Relaxed structures: Fm-3m Ag(100) on Pnma Mg2SiO4(100)

10 cells of Ag(100) on 3 of Mg2SiO4(100), with [011] along [010]; the film is strained by +2.9% and −1.5% in the plane and −0.9% along its normal. The learned potential PET-MAD placed the film on the substrate, for up to three pairs of terminations. DFT then relaxed up to 6 Å on each side of the interface, with the rest of the substrate held and the rest of the film rigid, and the same atoms of each slab alone.

The interface (Ag60Mg48O96Si24), relaxed in r2SCAN+rVV10:
228
Lattice="0 5.9408 0 -14.2181 0 0 0 0 44.8" pbc="T T F"
Mg -12.041 4.458 6.766
Mg -7.301 4.458 6.766
Mg -2.562 4.458 6.766
O -12.895 0.153 6.98
O -8.155 0.153 6.98
O -3.416 0.153 6.98
O -12.892 2.82 6.983
O -8.153 2.82 6.983
O -3.414 2.82 6.983
Si -12.243 1.486 7.655
Si -7.503 1.486 7.655
Si -2.764 1.486 7.655
O -10.654 1.486 7.813
O -5.915 1.486 7.813
O -1.175 1.486 7.813
O -10.751 4.456 8.159
O -6.012 4.456 8.159
O -1.272 4.456 8.159
Mg -9.515 0.046 8.643
Mg -4.775 0.046 8.643
Mg -0.036 0.046 8.643
Mg -9.514 2.926 8.643
Mg -4.774 2.926 8.643
Mg -0.035 2.926 8.643
O -12.95 1.485 9.174
O -8.211 1.485 9.174
O -3.471 1.485 9.174
O -13.103 4.456 9.558
O -8.364 4.456 9.558
O -3.624 4.456 9.558
Si -11.495 4.456 9.663
Si -6.756 4.456 9.663
Si -2.016 4.456 9.663
O -10.788 3.16 10.348
O -6.049 3.16 10.348
O -1.31 3.16 10.348
O -10.787 5.751 10.351
O -6.048 5.751 10.351
O -1.308 5.751 10.351
Mg -11.829 1.485 10.893
Mg -7.089 1.485 10.893
Mg -2.35 1.485 10.893
Mg -14.169 4.456 11.463
Mg -9.43 4.456 11.463
Mg -4.69 4.456 11.463
O -13.155 0.187 12.069
O -8.416 0.187 12.069
O -3.677 0.187 12.069
O -13.155 2.784 12.069
O -8.416 2.784 12.069
O -3.677 2.784 12.069
Si -13.871 1.485 12.772
O -10.747 1.485 12.797
Si -9.132 1.485 12.772
O -6.008 1.485 12.797
Si -4.392 1.485 12.772
O -1.268 1.485 12.797
O -10.532 4.456 13.174
O -5.793 4.456 13.174
O -1.053 4.456 13.174
Mg -11.848 0 13.724
Mg -7.109 0 13.724
Mg -2.37 0 13.724
Mg -11.848 2.97 13.724
Mg -7.109 2.97 13.724
Mg -2.37 2.97 13.724
O -13.165 1.485 14.273
O -8.425 1.485 14.273
O -3.686 1.485 14.273
O -12.95 4.456 14.65
O -8.21 4.456 14.65
O -3.471 4.456 14.65
Si -9.826 4.456 14.675
Si -5.087 4.456 14.675
Si -0.347 4.456 14.675
O -10.541 3.157 15.378
O -5.802 3.157 15.378
O -1.063 3.157 15.378
O -10.541 5.754 15.378
O -5.802 5.754 15.378
O -1.063 5.754 15.378
Mg -9.519 1.485 15.986
Mg -4.78 1.485 15.986
Mg -0.041 1.485 15.986
Mg -11.889 4.456 16.52
Mg -7.15 4.456 16.52
Mg -2.41 4.456 16.52
O -12.911 0.187 17.127
O -8.172 0.187 17.127
O -3.432 0.187 17.127
O -12.911 2.784 17.127
O -8.172 2.784 17.127
O -3.432 2.784 17.127
Si -12.196 1.485 17.83
Si -7.456 1.485 17.83
Si -2.717 1.485 17.83
O -10.58 1.485 17.855
O -5.841 1.485 17.855
O -1.101 1.485 17.855
O -10.795 4.456 18.232
O -6.056 4.456 18.232
O -1.316 4.456 18.232
Mg -9.479 0 18.781
Mg -4.739 0 18.781
Mg 0 0 18.781
Mg -9.479 2.97 18.781
Mg -4.739 2.97 18.781
Mg 0 2.97 18.781
O -12.902 1.485 19.331
O -8.162 1.485 19.331
O -3.423 1.485 19.331
O -13.117 4.456 19.708
Si -11.501 4.456 19.733
O -8.377 4.456 19.708
Si -6.762 4.456 19.733
O -3.638 4.456 19.708
Si -2.022 4.456 19.733
O -10.786 3.157 20.436
O -6.046 3.157 20.436
O -1.307 3.157 20.436
O -10.786 5.754 20.436
O -6.046 5.754 20.436
O -1.307 5.754 20.436
Mg -11.8 1.485 21.028
Mg -7.059 1.485 21.042
Mg -2.329 1.485 21.044
Mg -14.201 4.455 21.597
Mg -9.447 4.455 21.599
Mg -4.718 4.455 21.609
O -13.162 0.186 22.15
O -8.411 0.186 22.173
O -3.682 0.185 22.185
O -13.162 2.784 22.151
O -8.411 2.785 22.173
O -3.682 2.784 22.185
Si -13.865 1.485 22.839
O -10.732 1.485 22.923
Si -9.122 1.485 22.852
Si -4.388 1.485 22.873
O -1.255 1.485 22.945
O -5.999 1.485 22.957
O -10.561 4.456 23.336
O -1.097 4.455 23.347
O -5.832 4.455 23.364
Mg -11.87 3.007 23.83
Mg -11.87 5.904 23.83
Mg -7.146 3.004 23.885
Mg -2.393 3.003 23.885
Mg -7.146 5.907 23.885
Mg -2.393 5.908 23.885
O -13.098 1.485 24.325
O -8.401 1.485 24.362
O -3.642 1.485 24.371
O -12.987 4.455 24.688
O -8.281 4.455 24.742
O -3.523 4.455 24.754
Si -0.356 4.455 24.841
Si -9.876 4.455 24.858
Si -5.117 4.455 24.868
O -10.55 3.119 25.528
O -5.774 3.11 25.543
O -0.992 3.112 25.529
O -10.549 5.792 25.528
O -5.774 5.801 25.543
O -0.992 5.799 25.529
Mg -9.619 1.485 25.841
Mg -0.025 1.485 25.832
Mg -4.798 1.485 25.895
Ag -11.959 2.969 27.847
Ag -11.959 5.94 27.847
Ag -6.304 2.997 27.937
Ag -6.304 5.912 27.937
Ag -3.423 0.005 28.041
Ag -3.423 2.963 28.041
Ag -0.609 3.018 28.037
Ag -0.609 5.891 28.037
Ag -9.096 2.99 28.124
Ag -9.096 5.918 28.123
Ag -13.363 1.484 29.891
Ag -10.575 1.484 29.971
Ag -7.661 1.484 29.989
Ag -4.872 1.484 29.952
Ag -1.994 1.484 30.008
Ag -13.35 4.455 29.951
Ag -10.577 4.454 30
Ag -7.661 4.454 30.029
Ag -4.862 4.454 29.987
Ag -2.014 4.455 30.036
Ag -11.968 0.008 32.005
Ag -9.122 0.004 32.006
Ag -6.266 0.005 32.022
Ag -3.432 0.007 32.015
Ag -0.568 0.003 32.002
Ag -11.968 2.96 32.005
Ag -9.122 2.964 32.005
Ag -6.266 2.963 32.022
Ag -3.432 2.961 32.015
Ag -0.568 2.965 32.002
Ag -13.38 1.484 34.042
Ag -10.537 1.484 34.042
Ag -7.693 1.484 34.042
Ag -4.849 1.484 34.042
Ag -2.006 1.484 34.042
Ag -13.38 4.454 34.042
Ag -10.537 4.454 34.042
Ag -7.693 4.454 34.042
Ag -4.849 4.454 34.042
Ag -2.006 4.454 34.042
Ag -11.962 2.967 36.072
Ag -9.119 2.967 36.072
Ag -6.275 2.967 36.072
Ag -3.432 2.967 36.072
Ag -0.588 2.967 36.072
Ag -11.962 5.938 36.072
Ag -9.119 5.938 36.072
Ag -6.275 5.938 36.072
Ag -3.432 5.938 36.072
Ag -0.588 5.938 36.072
Ag -13.385 1.484 38.057
Ag -10.542 1.484 38.057
Ag -7.698 1.484 38.057
Ag -4.854 1.484 38.057
Ag -2.011 1.484 38.057
Ag -13.385 4.454 38.057
Ag -10.542 4.454 38.057
Ag -7.698 4.454 38.057
Ag -4.854 4.454 38.057
Ag -2.011 4.454 38.057

The strained slab of Fm-3m Ag(100) alone (Ag60), relaxed in r2SCAN+rVV10:
60
Lattice="0 5.9408 0 -14.2181 0 0 0 0 24" pbc="T T F"
Ag -11.964 2.968 6.974
Ag -9.12 2.968 6.974
Ag -6.277 2.968 6.974
Ag -3.433 2.968 6.974
Ag -0.59 2.968 6.974
Ag -11.964 5.939 6.974
Ag -9.12 5.939 6.974
Ag -6.277 5.939 6.974
Ag -3.433 5.939 6.974
Ag -0.59 5.939 6.974
Ag -13.385 1.482 8.96
Ag -10.541 1.482 8.96
Ag -7.698 1.482 8.96
Ag -4.854 1.482 8.96
Ag -2.011 1.482 8.96
Ag -13.385 4.452 8.96
Ag -10.541 4.452 8.96
Ag -7.698 4.452 8.96
Ag -4.854 4.452 8.96
Ag -2.011 4.452 8.96
Ag -11.962 2.966 10.989
Ag -9.118 2.966 10.989
Ag -6.275 2.966 10.989
Ag -3.431 2.966 10.989
Ag -0.587 2.966 10.989
Ag -11.962 5.937 10.989
Ag -9.118 5.937 10.989
Ag -6.275 5.937 10.989
Ag -3.431 5.937 10.989
Ag -0.587 5.937 10.989
Ag -13.382 1.481 13.011
Ag -10.538 1.481 13.011
Ag -7.694 1.481 13.011
Ag -4.851 1.481 13.011
Ag -2.007 1.481 13.011
Ag -13.382 4.452 13.011
Ag -10.538 4.452 13.011
Ag -7.694 4.452 13.011
Ag -4.851 4.452 13.011
Ag -2.007 4.452 13.011
Ag -11.964 2.965 15.041
Ag -9.12 2.965 15.041
Ag -6.277 2.965 15.041
Ag -3.433 2.965 15.041
Ag -0.59 2.965 15.041
Ag -11.964 5.935 15.041
Ag -9.12 5.935 15.041
Ag -6.277 5.935 15.041
Ag -3.433 5.935 15.041
Ag -0.59 5.935 15.041
Ag -13.387 1.481 17.026
Ag -10.543 1.481 17.026
Ag -7.699 1.481 17.026
Ag -4.856 1.481 17.026
Ag -2.012 1.481 17.026
Ag -13.387 4.452 17.026
Ag -10.543 4.452 17.026
Ag -7.699 4.452 17.026
Ag -4.856 4.452 17.026
Ag -2.012 4.452 17.026
